Relaxed point defects in CdSnN2 (Pna21)

Each is one defect in a periodic cell, named by the atoms that it adds and removes. Nearby atoms may have rearranged, and its site needn't be the most stable one. Unless it was free, the lattice is the bulk crystal's, which may come from another functional.

N in place of one Cd atom (Cd15N33Sn16, charge +3), loosely relaxed in r2SCAN+rVV10:
64
Lattice="-6.046 -7.1562 5.7186 6.046 -7.1562 5.7186 -6.046 7.1562 5.7186" pbc="T T T"
N 0.592 -2.609 2.236
N -2.464 -1.009 2.332
Sn -0.464 -0.96 2.855
N -0.363 -0.824 4.911
N -3.67 -6.163 5.116
N -3.588 1.067 5.087
N 2.357 -6.118 5.188
N -0.748 -4.57 5.162
N -3.915 -2.583 5.15
Sn -5.654 -6.285 5.716
Sn 0.383 -6.271 5.711
Sn 3.525 -4.476 5.725
Cd 0.483 -2.741 5.747
Cd -2.416 -0.721 5.712
Sn -2.52 2.723 5.738
Cd -5.556 4.422 5.692
Sn -2.712 -4.505 5.796
N -5.013 -2.013 5.808
Sn -5.483 0.964 5.804
N -5.177 -2.194 7.128
N 0.345 -6.456 7.799
N -5.623 -6.442 7.777
N -2.655 -4.391 7.819
N 3.413 -4.329 7.785
N -5.615 0.867 7.829
N -2.605 2.786 7.781
N 0.548 -9.815 7.892
N -2.404 -0.955 7.944
N 0.586 -2.603 8.011
N -2.396 -8.181 8.099
Sn -6.552 -0.814 8.45
Cd 2.479 -6.239 8.532
Sn -3.391 -2.642 8.493
Sn -3.501 -9.874 8.588
Sn 2.449 -9.781 8.573
Sn -0.417 -8.185 8.602
Cd -3.537 -6.3 8.618
Cd -6.675 -4.696 8.574
Cd -0.489 -4.507 8.561
Sn -0.444 -0.915 8.608
Cd -6.592 2.734 8.623
Cd -3.479 0.919 8.657
N -3.458 -2.791 10.548
N -6.443 -0.819 10.511
N -3.444 -9.981 10.641
N -9.449 -2.758 10.669
N -0.447 -0.852 10.665
N -0.636 -4.695 10.825
N -6.614 -4.617 10.796
N -0.595 -11.772 10.861
N 0.176 -8.308 10.869
N -3.584 -6.17 10.883
Cd -2.634 -8.112 11.427
Cd -5.576 -2.707 11.356
Cd -2.581 -0.872 11.438
Sn -5.565 -6.283 11.454
Sn -2.591 -4.462 11.456
Cd -8.559 -0.874 11.469
N -5.645 -6.401 13.5
N -2.671 -4.304 13.549
N -2.449 -8.166 13.646
Sn -3.495 -9.827 14.333
Cd -3.542 -6.255 14.289
Cd -6.55 -4.523 14.373

N in place of one Cd atom (Cd15N33Sn16, charge -1), loosely relaxed in r2SCAN+rVV10:
64
Lattice="-6.046 -7.1562 5.7186 6.046 -7.1562 5.7186 -6.046 7.1562 5.7186" pbc="T T T"
N 0.586 -2.628 2.316
Sn -0.488 -0.957 2.896
N -3.07 -2.766 4.798
N -0.363 -0.836 4.946
N 2.395 -6.239 5.1
N -3.796 -6.08 5.144
N -0.611 -4.644 5.127
N -3.636 0.978 5.121
Sn 0.44 -6.285 5.723
Sn -5.792 -6.207 5.735
Sn 3.615 -4.674 5.704
Sn -2.594 -4.475 5.71
Cd 0.499 -2.776 5.691
Cd -2.539 -0.898 5.732
Sn -5.614 0.883 5.697
Sn -2.598 2.648 5.721
Cd -5.541 4.467 5.758
N -5.745 -2.472 5.864
N -5.665 -6.437 7.791
N 0.394 -6.38 7.765
N -2.649 -4.398 7.774
N 3.409 -4.421 7.758
N -5.681 0.721 7.756
N -2.651 2.741 7.792
N 0.61 -9.693 7.899
N -2.476 -8.237 7.941
N 3.622 -8.183 7.94
N 0.579 -2.611 7.961
N -2.448 -1.06 7.995
Sn -0.503 -8.057 8.535
N -5.514 -2.664 8.523
Sn -3.493 -9.892 8.625
Sn 2.571 -9.856 8.56
Cd -3.531 -6.317 8.56
Cd 2.503 -6.326 8.566
Cd -6.582 -4.563 8.628
Cd -0.523 -4.505 8.593
Sn -3.508 -2.728 8.61
Sn -0.482 -0.957 8.589
Sn -6.551 -0.938 8.605
Cd -3.562 0.826 8.559
Cd -6.592 2.631 8.585
N -0.604 -7.713 10.502
N -9.477 -2.826 10.619
N -0.389 -0.827 10.637
N -3.344 -10.113 10.675
N -3.356 -2.862 10.665
N -6.594 -0.733 10.672
N -3.62 -6.198 10.837
N 0.318 -10.531 10.914
N -6.666 -4.645 10.936
N -0.565 -4.546 10.872
Cd -5.551 -2.67 11.256
Cd -2.536 -8.132 11.438
Sn -5.569 -6.31 11.448
Sn -2.538 -4.547 11.448
Cd -2.532 -0.955 11.413
Cd -8.713 -0.852 11.413
N -5.675 -6.417 13.519
N -2.668 -4.427 13.493
N -2.47 -8.204 13.704
Cd -6.503 -4.419 13.971
Sn -3.502 -9.894 14.275
Cd -3.551 -6.311 14.329

N in place of one Cd atom (Cd15N33Sn16, charge +2, atomic moments summing to 0.7 μB), loosely relaxed in r2SCAN+rVV10:
64
Lattice="-6.046 -7.1562 5.7186 6.046 -7.1562 5.7186 -6.046 7.1562 5.7186" pbc="T T T"
N 0.577 -2.604 2.26
N -2.481 -1.04 2.372
Sn -0.479 -0.958 2.88
N -0.387 -0.804 4.934
N -3.643 -6.15 5.13
N 2.41 -6.14 5.139
N -0.686 -4.573 5.115
N -3.608 1.046 5.072
N -3.788 -2.746 5.296
Sn 0.433 -6.263 5.641
Sn -5.624 -6.258 5.727
Sn 3.531 -4.476 5.693
Cd 0.496 -2.724 5.734
Sn -5.544 0.984 5.727
Sn -2.539 2.703 5.722
Cd -5.53 4.476 5.717
Cd -2.445 -0.73 5.757
Sn -2.598 -4.56 5.852
N -4.885 -2.317 5.949
N -5.031 -2.341 7.233
N 0.354 -6.409 7.699
N -5.647 -6.436 7.791
N 3.408 -4.35 7.758
N -5.618 0.826 7.768
N -2.621 2.776 7.766
N -2.469 -8.185 7.948
N -2.573 -4.467 7.882
N 0.524 -9.735 7.962
N 0.592 -2.58 7.995
N -2.381 -1.001 7.98
Sn -6.531 -0.855 8.417
Sn -0.516 -8.066 8.531
Cd 2.463 -6.261 8.513
Sn -3.503 -9.868 8.567
Cd -3.553 -6.334 8.642
Cd -6.692 -4.692 8.597
Cd -0.425 -4.501 8.597
Sn -3.316 -2.715 8.568
Sn -0.427 -0.897 8.625
Cd -3.487 0.889 8.608
Cd -6.591 2.707 8.574
Sn 2.423 -9.805 8.657
N -6.411 -0.826 10.477
N -3.454 -9.986 10.619
N -0.494 -7.77 10.588
N -9.453 -2.787 10.634
N -3.449 -2.789 10.611
N -0.426 -0.816 10.678
N -6.617 -4.598 10.816
N -0.586 -11.768 10.852
N -3.601 -6.153 10.9
N -0.626 -4.56 10.87
Cd -2.57 -8.109 11.401
Cd -5.571 -2.693 11.409
Cd -8.551 -0.892 11.389
Sn -5.567 -6.272 11.472
Sn -2.588 -4.46 11.488
Cd -2.554 -0.878 11.469
N -5.649 -6.372 13.519
N -2.7 -4.306 13.577
N -2.445 -8.182 13.653
Sn -3.493 -9.842 14.303
Cd -3.534 -6.27 14.3
Cd -6.562 -4.48 14.368

N in place of one Sn atom (Cd16N33Sn15, charge -1), loosely relaxed in r2SCAN+rVV10:
64
Lattice="-6.046 -7.1562 5.7186 6.046 -7.1562 5.7186 -6.046 7.1562 5.7186" pbc="T T T"
N 0.567 -2.593 2.276
Sn -0.479 -0.905 2.879
N -3.401 -2.805 4.932
N -0.43 -0.77 4.955
N -3.462 -6.235 5.08
N 2.415 -6.128 5.126
N -3.604 1.015 5.141
N -0.569 -4.547 5.17
N -5.814 -6.722 5.575
Sn 0.442 -6.249 5.723
Sn -2.594 -4.55 5.699
Sn 3.48 -4.434 5.71
Cd -5.56 -2.791 5.708
Cd -2.555 -0.899 5.718
Sn -5.573 0.891 5.727
Sn -2.52 2.68 5.714
Cd 0.447 -2.666 5.763
Cd -5.475 4.358 5.782
N -5.703 -6.46 7.698
N 0.393 -6.392 7.781
N 3.352 -4.357 7.78
N -2.62 -4.342 7.769
N -5.666 0.787 7.782
N -2.638 2.81 7.761
N 0.601 -9.732 7.94
N -2.423 -8.189 8.02
N 3.591 -8.189 8.012
N -5.436 -2.564 7.99
N 0.571 -2.529 8.106
N -2.426 -0.97 8.054
Cd -3.614 -6.284 8.393
Cd -6.523 -4.542 8.359
Sn -0.449 -0.814 8.48
Sn 2.541 -9.867 8.598
Sn -3.504 -9.838 8.606
Sn -0.457 -8.081 8.592
Cd 2.52 -6.266 8.588
Cd -0.519 -4.491 8.553
Sn -3.482 -2.684 8.588
Sn -6.513 -0.908 8.579
Cd -3.552 0.939 8.581
Cd -6.574 2.675 8.624
N -0.365 -7.943 10.645
N -9.461 -2.795 10.648
N -3.344 -2.772 10.643
N -6.388 -0.805 10.63
N -3.531 -9.923 10.661
N -6.631 -4.58 10.74
N -0.683 -11.652 10.805
N -3.609 -6.127 10.756
N -0.578 -4.587 10.83
N -0.262 -0.563 10.868
Cd -2.521 -8.04 11.374
Sn -5.565 -6.227 11.376
Sn -2.547 -4.494 11.434
Cd -5.534 -2.721 11.395
Cd -8.556 -0.886 11.464
Cd -2.694 -0.851 11.526
N -5.62 -6.314 13.45
N -2.624 -4.364 13.48
N -2.418 -8.177 13.648
Sn -3.468 -9.813 14.313
Cd -3.51 -6.265 14.355
Cd -6.548 -4.461 14.373

N in place of one Sn atom (Cd16N33Sn15, charge -3), loosely relaxed in r2SCAN+rVV10:
64
Lattice="-6.046 -7.1562 5.7186 6.046 -7.1562 5.7186 -6.046 7.1562 5.7186" pbc="T T T"
N 0.585 -2.559 2.266
Sn -0.457 -0.893 2.924
N -3.405 -2.801 4.939
N -0.5 -0.902 5.005
N 2.43 -6.099 5.139
N -3.602 1.034 5.136
N -0.586 -4.558 5.167
Sn -2.676 -4.664 5.631
Sn 3.559 -4.427 5.675
Cd -5.551 -2.775 5.695
Sn -5.569 0.915 5.725
Sn -2.522 2.698 5.744
Sn 0.476 -6.195 5.752
Cd 0.475 -2.71 5.765
Cd -2.577 -0.913 5.762
Cd -5.527 4.358 5.76
N -2.582 -4.273 7.724
N 3.377 -4.3 7.746
N 0.414 -6.354 7.813
N -5.653 0.836 7.782
N -2.639 2.837 7.794
N 0.62 -9.697 7.972
N -2.392 -8.16 7.979
N 3.632 -8.133 7.978
N -5.419 -2.472 7.977
N 0.608 -2.506 8.025
N -8.468 -0.952 8.017
N -2.435 -0.947 8.027
Cd -6.557 -4.38 8.416
Sn -0.416 -0.749 8.419
Cd -3.415 -6.206 8.51
Cd -0.499 -4.41 8.537
Sn -3.493 -9.798 8.605
Sn 2.57 -9.797 8.622
Sn -0.434 -8.051 8.607
Cd 2.564 -6.218 8.579
Sn -3.458 -2.644 8.584
Sn -6.504 -0.845 8.598
Cd -3.519 0.937 8.596
Cd -6.561 2.714 8.648
N -5.574 -6.272 8.729
N -0.488 -0.735 10.53
N -10.42 0.018 10.557
N -3.47 -9.902 10.653
N -0.367 -7.925 10.659
N -9.477 -2.808 10.666
N -3.4 -2.747 10.651
N -6.44 -0.721 10.659
N -0.585 -11.713 10.809
N -0.592 -4.584 10.822
N -6.664 -4.446 10.779
N -3.509 -6.13 10.859
Sn -5.594 -6.225 11.024
N -11.458 -0.368 11.18
Cd -2.514 -8.036 11.45
Cd -5.537 -2.655 11.435
Sn -2.555 -4.446 11.458
Cd -8.552 -0.85 11.45
Cd -2.517 -0.812 11.458
N -5.706 -6.274 13.174
N -2.62 -4.324 13.518
Cd -3.68 -6.216 14.216
Sn -3.481 -9.782 14.335
Cd -6.506 -4.513 14.334

N in place of one Sn atom (Cd16N33Sn15, charge +2, atomic moments summing to 0.7 μB), loosely relaxed in r2SCAN+rVV10:
64
Lattice="-6.046 -7.1562 5.7186 6.046 -7.1562 5.7186 -6.046 7.1562 5.7186" pbc="T T T"
N 0.587 -2.622 2.238
Sn -0.452 -0.927 2.71
N -0.382 -0.734 4.771
N -3.436 -2.829 4.937
N 2.383 -6.145 5.104
N -3.603 0.962 5.149
N -4.096 -6.343 5.249
N -0.764 -4.657 5.158
Sn 0.418 -6.264 5.742
Sn 3.391 -4.465 5.726
Cd 0.353 -2.689 5.703
Cd -5.551 -2.635 5.736
Cd -2.473 -0.914 5.745
Sn -5.585 0.901 5.727
Sn -2.54 2.648 5.699
Cd -5.521 4.387 5.725
Sn -2.737 -4.548 5.797
N -5.231 -6.822 5.854
N -5.447 -6.603 7.176
N 0.38 -6.36 7.795
N -2.675 -4.359 7.825
N 3.43 -4.394 7.786
N -5.65 0.796 7.786
N -2.606 2.804 7.752
N 0.597 -9.696 7.963
N -2.452 -8.178 7.982
N 3.613 -8.17 7.962
N -5.4 -2.524 8
N 0.583 -2.527 8.018
N -2.323 -0.978 8.096
Cd -3.52 -6.287 8.55
Cd -6.537 -4.379 8.482
Cd -3.518 0.91 8.546
Sn -3.498 -9.859 8.589
Sn 2.549 -9.84 8.588
Sn -0.475 -8.05 8.593
Cd 2.503 -6.29 8.597
Cd -0.519 -4.453 8.562
Sn -3.444 -2.637 8.638
Sn -6.517 -0.877 8.582
Cd -6.585 2.667 8.611
Sn -0.348 -0.802 8.672
N -0.443 -7.915 10.649
N -9.484 -2.831 10.625
N -6.479 -0.784 10.642
N -0.749 -11.455 10.723
N -3.552 -9.945 10.658
N -6.626 -4.585 10.739
N -3.347 -2.742 10.692
N -3.626 -6.126 10.791
N -0.604 -4.583 10.836
N -0.055 -0.476 10.887
Cd -2.572 -8.048 11.425
Sn -5.583 -6.246 11.387
Cd -5.524 -2.69 11.418
Sn -2.563 -4.484 11.464
Cd -8.539 -1.001 11.458
Cd -2.515 -0.807 11.45
N -5.637 -6.33 13.443
N -2.664 -4.398 13.534
N -2.444 -8.162 13.715
Sn -3.484 -9.85 14.292
Cd -3.563 -6.296 14.309
Cd -6.52 -4.463 14.267

N in place of one Sn atom (Cd16N33Sn15, charge -2, atomic moments summing to 0.7 μB), loosely relaxed in r2SCAN+rVV10:
64
Lattice="-6.046 -7.1562 5.7186 6.046 -7.1562 5.7186 -6.046 7.1562 5.7186" pbc="T T T"
N 0.574 -2.546 2.246
Sn -0.477 -0.909 2.954
N -3.426 -2.845 4.945
N -0.533 -0.921 5.032
N 2.436 -6.122 5.133
N -3.608 1.03 5.134
N -0.622 -4.605 5.158
Sn 0.483 -6.23 5.748
Sn -2.658 -4.622 5.715
Sn 3.541 -4.433 5.671
Cd -5.582 -2.768 5.699
Sn -5.575 0.922 5.725
Sn -2.541 2.708 5.737
Cd -5.549 4.422 5.736
Cd 0.455 -2.732 5.764
Cd -2.607 -0.917 5.784
N 3.37 -4.331 7.743
N 0.408 -6.366 7.805
N -2.597 -4.302 7.781
N -5.657 0.825 7.781
N -2.654 2.834 7.786
N 0.612 -9.712 7.977
N -2.401 -8.164 7.966
N 3.626 -8.157 7.976
N -5.414 -2.488 7.979
N 0.599 -2.533 8.021
N -2.427 -0.964 8.061
Cd -6.562 -4.394 8.412
Sn -0.408 -0.774 8.425
Sn -3.507 -9.804 8.593
Sn 2.561 -9.82 8.615
Sn -0.439 -8.061 8.601
Cd -3.434 -6.245 8.555
Cd 2.557 -6.245 8.577
Cd -0.489 -4.439 8.559
Sn -3.468 -2.647 8.617
Sn -6.505 -0.861 8.587
Cd -3.523 0.934 8.587
Cd -6.551 2.714 8.628
N -5.591 -6.288 8.76
N -10.317 0.325 10.516
N -3.506 -9.92 10.642
N -6.447 -0.739 10.647
N -0.304 -0.657 10.565
N -0.372 -7.918 10.651
N -9.5 -2.783 10.655
N -3.365 -2.724 10.68
N -0.604 -11.708 10.811
N -0.588 -4.564 10.836
N -6.679 -4.439 10.781
N -3.53 -6.133 10.911
Sn -5.626 -6.229 11.03
N -11.333 -0.092 11.164
Cd -2.516 -8.063 11.415
Cd -5.525 -2.665 11.44
Cd -8.539 -0.897 11.439
Cd -2.431 -0.792 11.449
Sn -2.549 -4.445 11.464
N -5.745 -6.284 13.181
N -2.618 -4.344 13.531
N -2.415 -8.154 13.705
Cd -3.662 -6.275 14.025
Sn -3.483 -9.812 14.316
Cd -6.524 -4.517 14.337

Cd in place of one N atom (Cd17N31Sn16, charge +1), relaxed in r2SCAN+rVV10:
64
Lattice="-6.046 -7.1562 5.7186 6.046 -7.1562 5.7186 -6.046 7.1562 5.7186" pbc="T T T"
N 0.582 -2.513 2.252
N -2.356 -0.978 2.281
Sn -0.408 -0.833 2.969
N -3.624 -6.179 4.966
N -3.446 -2.819 4.953
N -0.462 -0.821 5.027
N 2.402 -6.167 5.118
N -3.668 0.995 5.086
N -0.621 -4.616 5.163
Sn -5.649 -6.197 5.481
Sn 0.448 -6.28 5.731
Sn -2.604 -4.543 5.677
Sn 3.45 -4.481 5.658
Cd -5.59 -2.706 5.688
Cd 0.462 -2.723 5.699
Cd -2.599 -0.888 5.717
Sn -5.62 0.894 5.703
Sn -2.639 2.649 5.741
Cd -5.595 4.495 5.701
N 3.311 -4.351 7.721
N 0.354 -6.404 7.788
N -2.857 -4.522 7.775
N -5.676 0.787 7.76
N -2.693 2.77 7.78
N 0.727 -9.79 7.934
N -2.316 -8.26 7.921
Cd -4.885 -5.767 7.985
N -5.492 -2.567 7.967
N 0.515 -2.588 7.951
N -2.507 -1.061 7.959
Sn -0.332 -8.187 8.544
Cd 2.512 -6.285 8.548
Cd -0.477 -4.46 8.539
Sn -0.537 -0.908 8.506
Sn -3.498 -9.834 8.567
Sn 2.659 -9.824 8.624
Sn -3.525 -2.713 8.598
Sn -6.537 -0.867 8.592
Cd -3.549 0.854 8.575
Cd -6.48 2.709 8.613
Cd -6.878 -4.113 8.751
Cd -2.589 -6.431 9.088
N -3.485 -9.955 10.615
N -0.449 -7.931 10.595
N -9.505 -2.819 10.631
N -3.426 -2.797 10.643
N -6.457 -0.798 10.639
N -0.442 -0.787 10.551
N -0.677 -11.66 10.661
N -0.631 -4.598 10.793
N -6.689 -4.592 10.892
N -3.571 -6.144 11.023
Sn -5.596 -6.277 11.417
Cd -5.544 -2.693 11.413
Cd -8.611 -0.887 11.383
Cd -2.522 -0.881 11.44
Cd -2.531 -8.165 11.52
Sn -2.546 -4.414 11.529
N -5.68 -6.391 13.466
N -2.541 -4.344 13.561
N -2.451 -8.216 13.734
Cd -6.573 -4.457 14.15
Cd -3.527 -6.271 14.166
Sn -3.593 -9.829 14.306

Cd in place of one N atom (Cd17N31Sn16, charge +3), relaxed in r2SCAN+rVV10:
64
Lattice="-6.046 -7.1562 5.7186 6.046 -7.1562 5.7186 -6.046 7.1562 5.7186" pbc="T T T"
N 0.574 -2.456 2.296
N -2.362 -0.95 2.295
Sn -0.405 -0.733 2.91
N -3.438 -2.801 4.962
N -0.387 -0.726 4.999
N 2.419 -6.167 5.116
N -0.612 -4.612 5.128
N -3.668 1.006 5.1
N -3.731 -6.156 5.246
Cd 0.483 -2.706 5.626
Sn 0.459 -6.268 5.725
Sn -2.554 -4.479 5.697
Sn 3.469 -4.505 5.707
Cd -5.557 -2.671 5.722
Cd -2.57 -0.858 5.662
Sn -5.616 0.902 5.736
Sn -2.648 2.659 5.742
Cd -5.567 4.5 5.75
Cd -4.837 -5.889 7.34
N 0.375 -6.371 7.775
N -2.864 -4.544 7.782
N 3.422 -4.376 7.768
N -5.686 0.771 7.792
N -2.745 2.777 7.788
N 0.562 -2.7 7.887
N -2.551 -1.113 7.904
N 0.701 -9.692 7.957
N -2.379 -8.196 7.973
N -5.522 -2.633 8
N -8.49 -1.083 8.048
Sn -0.599 -1.131 8.445
Sn -3.515 -9.818 8.601
Sn 2.637 -9.779 8.638
Sn -0.386 -8.086 8.575
Cd 2.494 -6.265 8.559
Cd -0.534 -4.519 8.578
Sn -3.562 -2.759 8.606
Sn -6.518 -0.914 8.611
Cd -3.546 0.826 8.577
Cd -6.459 2.734 8.588
Cd -6.712 -4.351 8.781
Cd -2.904 -6.423 9.146
N -0.483 -0.88 10.499
N -3.435 -9.972 10.644
N -0.431 -7.926 10.629
N -9.509 -2.811 10.641
N -0.631 -11.664 10.738
N -3.426 -2.791 10.653
N -6.48 -0.778 10.656
N -0.619 -4.576 10.838
N -6.67 -4.584 11.002
N -3.581 -6.143 11.186
Cd -5.536 -2.647 11.426
Cd -8.601 -0.917 11.415
Cd -2.482 -8.185 11.539
Cd -2.528 -0.873 11.461
Sn -5.591 -6.235 11.6
Sn -2.532 -4.386 11.554
N -2.563 -4.312 13.598
N -5.703 -6.423 13.752
Cd -3.333 -6.288 14.129
Cd -6.677 -4.231 14.089
Sn -3.552 -9.885 14.311
Sn -5.682 -6.215 16.048

Cd in place of one N atom (Cd17N31Sn16, charge +5), loosely relaxed in r2SCAN+rVV10:
64
Lattice="-6.046 -7.1562 5.7186 6.046 -7.1562 5.7186 -6.046 7.1562 5.7186" pbc="T T T"
N 0.643 -2.616 2.22
N -2.385 -0.977 2.347
Sn -0.38 -0.946 2.812
N -0.187 -0.795 4.851
N -3.468 -2.696 5.044
N -3.623 -6.112 5.136
N -0.621 -4.594 5.134
N 2.388 -6.159 5.179
N -3.624 0.992 5.166
Cd -2.216 -0.757 5.504
Sn -5.631 1.028 5.63
Sn -5.581 -6.304 5.714
Sn -2.581 -4.451 5.738
Sn 3.44 -4.489 5.75
Cd 0.548 -2.719 5.717
Sn -2.569 2.693 5.726
Cd -5.523 4.498 5.696
Sn 0.451 -6.228 5.79
Cd -4.519 -1.333 6.772
N -5.537 0.524 7.709
N -5.599 -6.393 7.761
N 0.41 -6.361 7.828
N -2.655 -4.405 7.805
N 3.419 -4.322 7.795
N -2.663 2.783 7.764
N -2.432 -8.166 8.023
N 0.551 -2.585 7.97
N -2.478 -1.024 7.955
N 0.593 -9.744 8.094
Sn -3.462 -9.847 8.602
Sn 2.589 -9.78 8.624
Sn -0.48 -8.029 8.573
Cd -3.516 -6.302 8.624
Cd 2.523 -6.258 8.594
Cd -6.713 -4.741 8.649
Cd -0.452 -4.479 8.568
Sn -0.431 -0.887 8.572
Cd -6.492 2.762 8.631
Cd -3.47 0.958 8.692
Sn -6.862 -0.585 8.787
Sn -3.071 -2.772 8.86
N -3.384 -9.954 10.648
N -9.45 -2.783 10.642
N -0.431 -0.808 10.618
N -0.34 -7.93 10.668
N -6.496 -0.776 10.741
N -0.712 -11.932 10.756
Cd 0.266 -10.085 10.767
N -6.629 -4.593 10.847
N -0.651 -4.5 10.844
N -3.428 -2.766 10.818
N -3.544 -6.117 10.873
Cd -2.514 -8.049 11.401
Sn -5.5 -6.243 11.414
Cd -5.606 -2.704 11.497
Cd -8.676 -0.879 11.522
Cd -2.504 -0.813 11.531
Sn -2.561 -4.489 11.59
N -5.667 -6.395 13.447
N -2.579 -4.347 13.634
N -2.566 -8.134 13.664
Cd -6.614 -4.547 14.164
Sn -3.543 -9.84 14.326
Cd -3.64 -6.191 14.334

Cd in place of one N atom (Cd17N31Sn16, charge +2, atomic moments summing to 0.7 μB), relaxed in r2SCAN+rVV10:
64
Lattice="-6.046 -7.1562 5.7186 6.046 -7.1562 5.7186 -6.046 7.1562 5.7186" pbc="T T T"
N 0.59 -2.51 2.246
N -2.372 -0.977 2.27
Sn -0.42 -0.836 2.922
N -3.623 -6.18 5.009
N -3.443 -2.816 4.953
N -0.443 -0.796 4.979
N 2.399 -6.162 5.114
N -3.665 0.996 5.093
N -0.62 -4.611 5.159
Sn -5.651 -6.222 5.389
Sn 0.446 -6.278 5.73
Sn -2.593 -4.526 5.687
Sn 3.438 -4.481 5.675
Cd -5.581 -2.691 5.697
Cd 0.464 -2.71 5.68
Cd -2.586 -0.884 5.7
Sn -5.618 0.89 5.707
Sn -2.637 2.65 5.745
Cd -5.592 4.472 5.7
N 3.318 -4.353 7.734
N 0.355 -6.402 7.786
N -2.87 -4.52 7.78
N -5.677 0.788 7.763
N -2.688 2.772 7.786
N 0.717 -9.796 7.944
N -2.32 -8.252 7.93
Cd -4.849 -5.754 7.935
N 0.52 -2.593 7.936
N -2.509 -1.062 7.945
N -5.496 -2.573 7.973
Sn -0.333 -8.183 8.545
Cd -0.47 -4.462 8.54
Sn -0.544 -0.928 8.496
Sn -3.493 -9.832 8.571
Sn 2.652 -9.826 8.623
Cd 2.505 -6.281 8.556
Sn -3.529 -2.707 8.601
Sn -6.536 -0.868 8.594
Cd -3.552 0.854 8.572
Cd -6.477 2.71 8.608
Cd -6.866 -4.13 8.758
Cd -2.576 -6.427 9.104
N -0.458 -0.817 10.548
N -3.474 -9.952 10.618
N -0.452 -7.932 10.598
N -9.507 -2.82 10.634
N -3.432 -2.796 10.645
N -6.461 -0.796 10.642
N -0.671 -11.67 10.707
N -0.639 -4.608 10.791
N -6.686 -4.592 10.901
N -3.583 -6.137 11.018
Sn -5.597 -6.268 11.441
Cd -5.548 -2.688 11.419
Cd -8.602 -0.904 11.396
Cd -2.546 -0.88 11.436
Cd -2.529 -8.161 11.528
Sn -2.551 -4.411 11.529
N -5.681 -6.395 13.493
N -2.545 -4.348 13.565
N -2.455 -8.211 13.742
Cd -3.515 -6.273 14.174
Cd -6.58 -4.45 14.162
Sn -3.591 -9.831 14.307

Cd in place of one N atom (Cd17N31Sn16, charge +4, atomic moments summing to 0.7 μB), loosely relaxed in r2SCAN+rVV10:
64
Lattice="-6.046 -7.1562 5.7186 6.046 -7.1562 5.7186 -6.046 7.1562 5.7186" pbc="T T T"
N 0.634 -2.595 2.245
N -2.388 -0.975 2.308
Sn -0.401 -0.927 2.833
N -0.273 -0.782 4.876
N -3.452 -2.719 5.005
N -3.623 -6.109 5.14
N -0.614 -4.583 5.133
N -3.61 1.019 5.146
N 2.391 -6.152 5.168
Cd -2.318 -0.791 5.586
Sn -5.601 1.033 5.649
Sn -5.58 -6.305 5.719
Sn -2.57 -4.451 5.744
Sn 3.444 -4.486 5.747
Cd 0.536 -2.7 5.704
Sn -2.555 2.705 5.72
Cd -5.525 4.491 5.716
Sn 0.451 -6.22 5.783
Cd -4.698 -1.43 6.883
N -5.603 0.683 7.744
N -5.603 -6.379 7.772
N 0.421 -6.352 7.826
N -2.604 -4.404 7.813
N 3.437 -4.315 7.796
N -2.662 2.793 7.762
N -2.417 -8.165 8.023
N 0.569 -2.578 7.96
N -2.477 -1.031 7.973
N 0.598 -9.744 8.115
Sn -3.462 -9.838 8.604
Sn 2.613 -9.789 8.604
Sn -0.465 -8.017 8.584
Cd -3.505 -6.295 8.611
Cd 2.541 -6.255 8.584
Cd -6.665 -4.668 8.64
Cd -0.452 -4.456 8.577
Sn -0.456 -0.91 8.576
Cd -6.487 2.724 8.609
Cd -3.476 0.942 8.663
Sn -3.26 -2.781 8.803
Sn -6.759 -0.7 8.757
N -9.451 -2.774 10.644
N -0.412 -0.814 10.624
N -0.713 -11.939 10.745
Cd 0.309 -10.108 10.711
N -3.382 -9.944 10.653
N -0.323 -7.931 10.689
N -6.488 -0.772 10.746
N -0.635 -4.508 10.837
N -3.425 -2.78 10.801
N -3.555 -6.135 10.864
N -6.612 -4.579 10.854
Cd -2.501 -8.046 11.426
Sn -5.514 -6.254 11.421
Cd -5.585 -2.691 11.52
Cd -8.656 -0.869 11.508
Cd -2.503 -0.828 11.487
Sn -2.555 -4.495 11.556
N -5.649 -6.42 13.459
N -2.581 -4.356 13.601
N -2.531 -8.132 13.692
Cd -6.61 -4.57 14.152
Sn -3.532 -9.83 14.324
Cd -3.602 -6.207 14.334

Cd in place of one Sn atom (Cd17N32Sn15, charge -2), relaxed in r2SCAN+rVV10:
64
Lattice="-6.046 -7.1562 5.7186 6.046 -7.1562 5.7186 -6.046 7.1562 5.7186" pbc="T T T"
N 0.579 -2.567 2.268
Sn -0.463 -0.877 2.88
N -3.408 -2.805 4.922
N -0.434 -0.795 4.951
N -3.457 -6.171 5.07
N 2.425 -6.129 5.135
N -0.553 -4.566 5.129
N -3.625 1.019 5.11
Cd -5.569 -6.242 5.737
Sn 0.466 -6.249 5.726
Sn -2.54 -4.504 5.709
Sn 3.492 -4.442 5.707
Cd -5.551 -2.718 5.715
Cd 0.482 -2.674 5.726
Cd -2.55 -0.891 5.709
Sn -5.582 0.904 5.728
Sn -2.561 2.677 5.729
Cd -5.55 4.49 5.71
N 0.386 -6.381 7.783
N 3.395 -4.353 7.774
N -2.606 -4.348 7.775
N -5.655 0.785 7.784
N -2.658 2.794 7.778
N 0.601 -9.731 7.974
N -2.414 -8.188 7.992
N 3.609 -8.17 7.992
N -5.633 -6.351 7.956
N -5.453 -2.559 7.988
N 0.599 -2.569 7.973
N -2.454 -1.008 7.958
Sn -3.505 -9.833 8.59
Sn 2.561 -9.839 8.589
Sn -0.455 -8.072 8.589
Cd -3.518 -6.271 8.55
Cd 2.53 -6.268 8.553
Cd -6.555 -4.467 8.554
Cd -0.489 -4.456 8.576
Sn -3.487 -2.68 8.581
Sn -6.513 -0.899 8.589
Sn -0.483 -0.91 8.602
Cd -3.52 0.881 8.591
Cd -6.551 2.697 8.582
N -3.471 -9.922 10.641
N -0.379 -7.929 10.64
N -9.45 -2.8 10.639
N -3.436 -2.81 10.636
N -0.472 -0.898 10.609
N -6.406 -0.789 10.639
N -0.661 -11.612 10.78
N -0.593 -4.597 10.844
N -3.605 -6.151 10.854
N -6.646 -4.587 10.857
Cd -2.515 -8.05 11.421
Sn -5.584 -6.268 11.421
Sn -2.558 -4.476 11.44
Cd -5.548 -2.702 11.431
Cd -8.571 -0.879 11.436
Cd -2.506 -0.874 11.43
N -5.664 -6.393 13.476
N -2.624 -4.355 13.49
N -2.422 -8.174 13.686
Sn -3.492 -9.828 14.303
Cd -3.547 -6.268 14.308
Cd -6.552 -4.493 14.304
